Relaxed crystal structures

GdMo6S8 (R-3), relaxed in r2SCAN:
{"group": "R-3", "cell": {"a": 9.145, "c": 11.372}, "sites": [["Gd", "3a", 0, 0, 0], ["Mo", "18f", 0.0173, 0.1751, 0.4029], ["S", "6c", 0, 0, 0.2397], ["S", "18f", 0.0007, 0.6225, 0.749]]}

GdMo6Se8 (R-3), relaxed in r2SCAN:
{"group": "R-3", "cell": {"a": 9.522, "c": 11.875}, "sites": [["Gd", "3a", 0, 0, 0], ["Mo", "18f", 0.0168, 0.1689, 0.4068], ["Se", "6c", 0, 0, 0.2384], ["Se", "18f", 0.0043, 0.6272, 0.7488]]}

Gd3Ni2 (R-3), relaxed in r2SCAN:
{"group": "R-3", "cell": {"a": 8.619, "c": 15.985}, "sites": [["Gd", "3a", 0, 0, 0], ["Gd", "6c", 0, 0, 0.2089], ["Gd", "18f", 0.3127, 0.4058, 0.0741], ["Ni", "18f", 0.3098, 0.0652, 0.1037]]}

Pa3Ni2 (R-3), relaxed in r2SCAN:
{"group": "R-3", "cell": {"a": 8.363, "c": 14.654}, "sites": [["Pa", "3a", 0, 0, 0], ["Pa", "6c", 0, 0, 0.2284], ["Pa", "18f", 0.3293, 0.4262, 0.0666], ["Ni", "18f", 0.285, 0.0421, 0.108]]}

Pa3Fe2 (R-3), relaxed in r2SCAN:
{"group": "R-3", "cell": {"a": 8.379, "c": 14.008}, "sites": [["Pa", "3a", 0, 0, 0], ["Pa", "6c", 0, 0, 0.2186], ["Pa", "18f", 0.3295, 0.4158, 0.0666], ["Fe", "18f", 0.2875, 0.0321, 0.1097]]}

Hf12SeS2 (R-3), relaxed in r2SCAN:
{"group": "R-3", "cell": {"a": 5.757, "c": 33.083}, "sites": [["Se", "3a", 0, 0, 0], ["S", "6c", 0, 0, 0.3333], ["Hf", "18f", 0.3387, 0.0001, 0.0559], ["Hf", "18f", 0.3318, 0.332, 0.1277]]}

Hf14Sn (R-3), relaxed in r2SCAN:
{"group": "R-3", "cell": {"a": 5.502, "c": 38.307}, "sites": [["Sn", "3a", 0, 0, 0], ["Hf", "6c", 0, 0, 0.3334], ["Hf", "18f", 0.3298, -0.0008, 0.0678], ["Hf", "18f", 0.3352, 0.3352, 0.1327]]}

Pa3Co2 (R-3), relaxed in r2SCAN:
{"group": "R-3", "cell": {"a": 8.352, "c": 14.27}, "sites": [["Pa", "3a", 0, 0, 0], ["Pa", "6c", 0, 0, 0.2203], ["Pa", "18f", 0.3286, 0.419, 0.0647], ["Co", "18f", 0.2877, 0.0358, 0.1084]]}

ThPa8Co6 (R-3), relaxed in r2SCAN:
{"group": "R-3", "cell": {"a": 8.402, "c": 14.288}, "sites": [["Th", "3a", 0, 0, 0], ["Pa", "6c", 0, 0, 0.2222], ["Pa", "18f", 0.3318, 0.4221, 0.0649], ["Co", "18f", 0.2948, 0.033, 0.1124]]}

Th2Pa7Co6 (R-3), relaxed in r2SCAN:
{"group": "R-3", "cell": {"a": 8.475, "c": 14.38}, "sites": [["Pa", "3a", 0, 0, 0], ["Th", "6c", 0, 0, 0.2236], ["Pa", "18f", 0.3243, 0.4122, 0.0674], ["Co", "18f", 0.2896, 0.0351, 0.1048]]}

Th2PaTc2 (R-3), relaxed in r2SCAN:
{"group": "R-3", "cell": {"a": 8.399, "c": 17.543}, "sites": [["Pa", "3a", 0, 0, 0], ["Pa", "6c", 0, 0, 0.2019], ["Th", "18f", 0.3142, 0.4121, 0.0754], ["Tc", "18f", 0.335, 0.0809, 0.0958]]}

Hf12Ta2Sn (R-3), relaxed in r2SCAN:
{"group": "R-3", "cell": {"a": 5.451, "c": 37.884}, "sites": [["Sn", "3a", 0, 0, 0], ["Ta", "6c", 0, 0, 0.3333], ["Hf", "18f", 0.3315, 0.0002, 0.0656], ["Hf", "18f", 0.3347, 0.3346, 0.1322]]}

Pa3Mn2 (P-1), relaxed in r2SCAN:
{"group": "P-1", "cell": {"a": 6.683, "b": 6.821, "c": 7.372, "alpha": 77.98, "beta": 71.98, "gamma": 70.5}, "sites": [["Pa", "1a", 0, 0, 0], ["Pa", "2i", 0.1454, 0.3898, 0.6359], ["Pa", "2i", 0.2428, 0.2067, 0.2287], ["Pa", "2i", 0.3349, 0.8486, 0.6025], ["Pa", "2i", 0.3872, 0.6553, 0.2056], ["Mn", "2i", 0.0993, 0.8401, 0.4075], ["Mn", "2i", 0.1714, 0.5652, 0.9453], ["Mn", "2i", 0.3508, 0.0842, 0.8786]]}

Pa8Ni6Sn (R-3), relaxed in r2SCAN:
{"group": "R-3", "cell": {"a": 8.328, "c": 14.653}, "sites": [["Sn", "3a", 0, 0, 0], ["Pa", "6c", 0, 0, 0.2206], ["Pa", "18f", 0.3274, 0.4175, 0.0638], ["Ni", "18f", 0.2926, 0.0403, 0.109]]}

Pa8Ni6In (R-3), relaxed in r2SCAN:
{"group": "R-3", "cell": {"a": 8.336, "c": 14.628}, "sites": [["In", "3a", 0, 0, 0], ["Pa", "6c", 0, 0, 0.22], ["Pa", "18f", 0.3277, 0.4181, 0.0634], ["Ni", "18f", 0.294, 0.0399, 0.1095]]}

Pa8Ni6In (R-3), relaxed in HSE06:
{"group": "R-3", "cell": {"a": 8.316, "c": 14.67}, "sites": [["In", "3a", 0, 0, 0], ["Pa", "6c", 0, 0, 0.2193], ["Pa", "18f", 0.3233, 0.4156, 0.0638], ["Ni", "18f", 0.2962, 0.0417, 0.1085]]}
